Relaxed structures from a DFT study of CH3CH2CH2 adsorbed on Sc/Si-terminated ScSi(010) (axes c < a < b)

They can include metastable forms and reference structures, such as a clean host or a free molecule. Learned potentials proposed many of the starting structures, and made any amorphous part.

A slab (C3H7Sc32Si32), relaxed in rev-vdW-DF2 with the first 32 atoms held:
74
Lattice="10.8048 0 0 -0.896 10.7675 0 0 0 25" pbc="T T F"
Sc 0.619 0.673 6
Sc 6.022 0.673 6
Sc 3.096 3.365 6
Sc 8.499 3.365 6
Sc 0.171 6.057 6
Sc 5.574 6.057 6
Sc 2.648 8.749 6
Sc 8.051 8.749 6
Si 3.321 0.673 6.562
Si 8.723 0.673 6.562
Si 0.395 3.365 6.562
Si 5.798 3.365 6.562
Si 2.873 6.057 6.562
Si 8.275 6.057 6.562
Si -0.053 8.749 6.562
Si 5.35 8.749 6.562
Si 4.559 2.019 8.182
Si 9.961 2.019 8.182
Si 1.634 4.711 8.182
Si 7.036 4.711 8.182
Si 4.111 7.403 8.182
Si 9.514 7.403 8.182
Si 1.186 10.095 8.182
Si 6.588 10.095 8.182
Sc 1.858 2.019 8.744
Sc 7.26 2.019 8.744
Sc 4.335 4.711 8.744
Sc 9.738 4.711 8.744
Sc 1.41 7.403 8.744
Sc 6.812 7.403 8.744
Sc 3.887 10.095 8.744
Sc 9.289 10.095 8.744
Sc 9.943 2.038 10.926
Sc 1.634 4.712 10.937
Sc 7.035 4.71 10.936
Sc 4.131 7.386 10.926
Sc 1.187 10.096 10.944
Sc 6.589 10.095 10.937
Sc 4.543 2.002 10.958
Sc 9.531 7.422 10.956
Si 1.849 2.026 11.494
Si 7.24 2.017 11.502
Si 4.335 4.69 11.502
Si 9.738 4.736 11.502
Si 1.418 7.398 11.493
Si 6.837 7.405 11.502
Si 3.895 10.087 11.494
Si 9.284 10.103 11.493
Si 0.554 0.732 13.07
Si 2.712 8.689 13.07
Si 5.986 0.661 13.177
Si 3.087 3.328 13.177
Si 8.482 3.381 13.16
Si 5.591 6.042 13.16
Si 0.18 6.101 13.176
Si 8.094 8.761 13.176
Sc 8.698 0.689 13.568
Sc 0.376 3.394 13.569
Sc 5.785 3.352 13.593
Sc 2.89 6.033 13.568
Sc 8.287 6.071 13.591
Sc 5.38 8.732 13.569
Sc 3.191 0.533 13.713
Sc 0.096 8.91 13.728
C 1.333 10.255 15.562
H 0.67 8.199 15.804
H -0.662 9.426 15.802
H 1.929 0.501 15.91
H 2.367 10.039 15.911
C 0.389 9.231 16.16
C 0.312 9.15 17.687
H -0.402 8.379 18.018
H 1.301 8.912 18.104
H -0.005 10.118 18.101

A slab (C3H7Sc32Si32), relaxed in rev-vdW-DF2 with the first 32 atoms held:
74
Lattice="10.8048 0 0 -0.896 10.7675 0 0 0 25" pbc="T T F"
Sc 0.619 0.673 6
Sc 6.022 0.673 6
Sc 3.096 3.365 6
Sc 8.499 3.365 6
Sc 0.171 6.057 6
Sc 5.574 6.057 6
Sc 2.648 8.749 6
Sc 8.051 8.749 6
Si 3.321 0.673 6.562
Si 8.723 0.673 6.562
Si 0.395 3.365 6.562
Si 5.798 3.365 6.562
Si 2.873 6.057 6.562
Si 8.275 6.057 6.562
Si -0.053 8.749 6.562
Si 5.35 8.749 6.562
Si 4.559 2.019 8.182
Si 9.961 2.019 8.182
Si 1.634 4.711 8.182
Si 7.036 4.711 8.182
Si 4.111 7.403 8.182
Si 9.514 7.403 8.182
Si 1.186 10.095 8.182
Si 6.588 10.095 8.182
Sc 1.858 2.019 8.744
Sc 7.26 2.019 8.744
Sc 4.335 4.711 8.744
Sc 9.738 4.711 8.744
Sc 1.41 7.403 8.744
Sc 6.812 7.403 8.744
Sc 3.887 10.095 8.744
Sc 9.289 10.095 8.744
Sc 4.561 2.02 10.946
Sc 9.961 2.02 10.935
Sc 1.627 4.713 10.93
Sc 7.033 4.707 10.944
Sc 4.112 7.403 10.935
Sc 9.511 7.4 10.937
Sc 1.189 10.098 10.948
Sc 6.591 10.089 10.931
Si 1.859 2.02 11.511
Si 7.257 2.014 11.494
Si 4.33 4.709 11.492
Si 9.729 4.708 11.496
Si 1.411 7.408 11.493
Si 6.81 7.395 11.498
Si 3.888 10.096 11.514
Si 9.294 10.096 11.494
Si 6.044 0.658 13.122
Si 3.083 3.386 13.117
Si 0.618 0.675 13.15
Si 8.485 3.36 13.16
Si 5.569 6.043 13.161
Si 0.166 6.06 13.155
Si 2.651 8.744 13.152
Si 8.055 8.744 13.155
Sc 8.728 0.666 13.566
Sc 5.768 3.338 13.642
Sc 0.383 3.375 13.572
Sc 2.864 6.059 13.567
Sc 8.271 6.053 13.578
Sc -0.051 8.75 13.581
Sc 5.359 8.739 13.576
Sc 3.351 0.697 13.776
H 6.303 2.383 15.586
C 3.657 1.087 15.95
H 4.875 3.5 15.954
H 2.793 1.78 16.077
H 3.279 0.083 16.259
C 5.574 2.734 16.353
C 4.8 1.51 16.867
H 5.518 0.677 16.969
H 6.181 3.225 17.13
H 4.455 1.734 17.896

A slab (C3H7Sc32Si32), relaxed in rev-vdW-DF2 with the first 32 atoms held:
74
Lattice="10.8048 0 0 -0.896 10.7675 0 0 0 25" pbc="T T F"
Sc 0.619 0.673 6
Sc 6.022 0.673 6
Sc 3.096 3.365 6
Sc 8.499 3.365 6
Sc 0.171 6.057 6
Sc 5.574 6.057 6
Sc 2.648 8.749 6
Sc 8.051 8.749 6
Si 3.321 0.673 6.562
Si 8.723 0.673 6.562
Si 0.395 3.365 6.562
Si 5.798 3.365 6.562
Si 2.873 6.057 6.562
Si 8.275 6.057 6.562
Si -0.053 8.749 6.562
Si 5.35 8.749 6.562
Si 4.559 2.019 8.182
Si 9.961 2.019 8.182
Si 1.634 4.711 8.182
Si 7.036 4.711 8.182
Si 4.111 7.403 8.182
Si 9.514 7.403 8.182
Si 1.186 10.095 8.182
Si 6.588 10.095 8.182
Sc 1.858 2.019 8.744
Sc 7.26 2.019 8.744
Sc 4.335 4.711 8.744
Sc 9.738 4.711 8.744
Sc 1.41 7.403 8.744
Sc 6.812 7.403 8.744
Sc 3.887 10.095 8.744
Sc 9.289 10.095 8.744
Sc 9.982 2.001 10.924
Sc 1.633 4.712 10.938
Sc 7.037 4.712 10.949
Sc 4.093 7.419 10.927
Sc 1.187 10.096 10.935
Sc 6.589 10.092 10.936
Sc 4.575 2.038 10.958
Sc 9.495 7.382 10.958
Si 1.88 2.022 11.502
Si 7.268 2.013 11.49
Si 4.329 4.721 11.497
Si 9.742 4.705 11.497
Si 1.384 7.4 11.503
Si 6.805 7.405 11.492
Si 3.887 10.116 11.502
Si 9.289 10.07 11.501
Si 8.567 3.3 13.06
Si 5.515 6.119 13.075
Si 0.637 0.658 13.159
Si 6.033 0.713 13.176
Si 3.136 3.378 13.18
Si 0.128 6.046 13.18
Si 8.042 8.7 13.168
Si 2.631 8.764 13.159
Sc 8.743 0.641 13.565
Sc 3.334 0.687 13.592
Sc 0.422 3.348 13.566
Sc 2.844 6.074 13.569
Sc -0.065 8.736 13.589
Sc 5.33 8.776 13.564
Sc 5.934 3.506 13.715
Sc 8.127 5.869 13.781
C 6.984 4.457 15.582
H 9.081 5.136 15.638
H 7.093 3.358 15.745
H 7.487 7.225 15.767
H 6.024 4.783 16.031
C 8.141 5.166 16.274
C 7.817 6.618 16.638
H 8.685 7.134 17.075
H 8.493 4.639 17.18
H 6.982 6.651 17.355

A slab (C3H7Sc32Si32), relaxed in rev-vdW-DF2 with the first 32 atoms held:
74
Lattice="10.8048 0 0 -0.896 10.7675 0 0 0 25" pbc="T T F"
Sc 0.619 0.673 6
Sc 6.022 0.673 6
Sc 3.096 3.365 6
Sc 8.499 3.365 6
Sc 0.171 6.057 6
Sc 5.574 6.057 6
Sc 2.648 8.749 6
Sc 8.051 8.749 6
Si 3.321 0.673 6.562
Si 8.723 0.673 6.562
Si 0.395 3.365 6.562
Si 5.798 3.365 6.562
Si 2.873 6.057 6.562
Si 8.275 6.057 6.562
Si -0.053 8.749 6.562
Si 5.35 8.749 6.562
Si 4.559 2.019 8.182
Si 9.961 2.019 8.182
Si 1.634 4.711 8.182
Si 7.036 4.711 8.182
Si 4.111 7.403 8.182
Si 9.514 7.403 8.182
Si 1.186 10.095 8.182
Si 6.588 10.095 8.182
Sc 1.858 2.019 8.744
Sc 7.26 2.019 8.744
Sc 4.335 4.711 8.744
Sc 9.738 4.711 8.744
Sc 1.41 7.403 8.744
Sc 6.812 7.403 8.744
Sc 3.887 10.095 8.744
Sc 9.289 10.095 8.744
Sc 4.579 2.001 10.924
Sc 1.634 4.711 10.942
Sc 7.037 4.71 10.94
Sc 9.493 7.422 10.925
Sc 1.186 10.092 10.939
Sc 6.587 10.096 10.937
Sc 9.978 2.039 10.959
Sc 4.092 7.385 10.957
Si 1.866 2.01 11.488
Si 7.282 2.022 11.507
Si 4.342 4.705 11.488
Si 9.732 4.719 11.495
Si 1.401 7.407 11.494
Si 6.788 7.4 11.504
Si 3.887 10.072 11.505
Si 9.289 10.118 11.504
Si 3.162 3.305 13.049
Si 0.105 6.12 13.065
Si 0.629 0.719 13.179
Si 6.038 0.658 13.163
Si 8.542 3.38 13.183
Si 5.527 6.043 13.175
Si 2.637 8.703 13.182
Si 8.032 8.766 13.16
Sc 3.337 0.648 13.569
Sc 8.737 0.689 13.595
Sc 5.821 3.351 13.574
Sc 8.246 6.075 13.57
Sc 5.334 8.733 13.594
Sc -0.073 8.775 13.571
Sc 0.547 3.524 13.723
Sc 2.725 5.896 13.721
C 1.5 4.745 15.591
H 4.228 4.389 15.8
H 0.396 4.639 15.759
H 1.647 5.798 15.937
H 2.291 2.776 16.074
C 2.263 3.793 16.523
C 3.697 4.254 16.764
H 3.715 5.229 17.279
H 4.273 3.538 17.37
H 1.755 3.674 17.499

A slab (C3H7Sc32Si32), relaxed in rev-vdW-DF2 with the first 32 atoms held:
74
Lattice="10.8048 0 0 -0.896 10.7675 0 0 0 25" pbc="T T F"
Sc 0.619 0.673 6
Sc 6.022 0.673 6
Sc 3.096 3.365 6
Sc 8.499 3.365 6
Sc 0.171 6.057 6
Sc 5.574 6.057 6
Sc 2.648 8.749 6
Sc 8.051 8.749 6
Si 3.321 0.673 6.562
Si 8.723 0.673 6.562
Si 0.395 3.365 6.562
Si 5.798 3.365 6.562
Si 2.873 6.057 6.562
Si 8.275 6.057 6.562
Si -0.053 8.749 6.562
Si 5.35 8.749 6.562
Si 4.559 2.019 8.182
Si 9.961 2.019 8.182
Si 1.634 4.711 8.182
Si 7.036 4.711 8.182
Si 4.111 7.403 8.182
Si 9.514 7.403 8.182
Si 1.186 10.095 8.182
Si 6.588 10.095 8.182
Sc 1.858 2.019 8.744
Sc 7.26 2.019 8.744
Sc 4.335 4.711 8.744
Sc 9.738 4.711 8.744
Sc 1.41 7.403 8.744
Sc 6.812 7.403 8.744
Sc 3.887 10.095 8.744
Sc 9.289 10.095 8.744
Sc 4.558 2.018 10.949
Sc 9.965 2.018 10.936
Sc 1.617 4.727 10.927
Sc 4.111 7.403 10.938
Sc 9.513 7.401 10.935
Sc 6.608 10.076 10.924
Sc 7.02 4.693 10.958
Sc 1.206 10.115 10.958
Si 1.856 2.026 11.492
Si 7.268 2.012 11.49
Si 4.326 4.716 11.497
Si 9.717 4.709 11.502
Si 1.411 7.428 11.503
Si 6.812 7.38 11.502
Si 3.894 10.09 11.497
Si 9.315 10.096 11.5
Si 6.093 0.611 13.06
Si 3.031 3.417 13.075
Si 0.668 0.686 13.167
Si 8.461 3.35 13.176
Si 5.564 6.017 13.179
Si 0.155 6.072 13.159
Si 8.068 8.732 13.159
Si 2.656 8.792 13.18
Sc 8.758 0.655 13.565
Sc 0.367 3.381 13.564
Sc 8.262 6.042 13.592
Sc 2.853 6.083 13.569
Sc 5.369 8.724 13.566
Sc -0.041 8.761 13.589
Sc 5.67 3.218 13.715
Sc 3.496 0.835 13.781
C 4.811 2.093 15.581
H 3.42 10.713 15.637
H 5.915 2.077 15.746
H 2.095 1.35 15.759
H 4.404 3.022 16.032
C 4.202 0.88 16.273
C 2.726 1.077 16.632
H 2.287 0.171 17.072
H 4.753 0.575 17.181
H 2.62 1.909 17.346
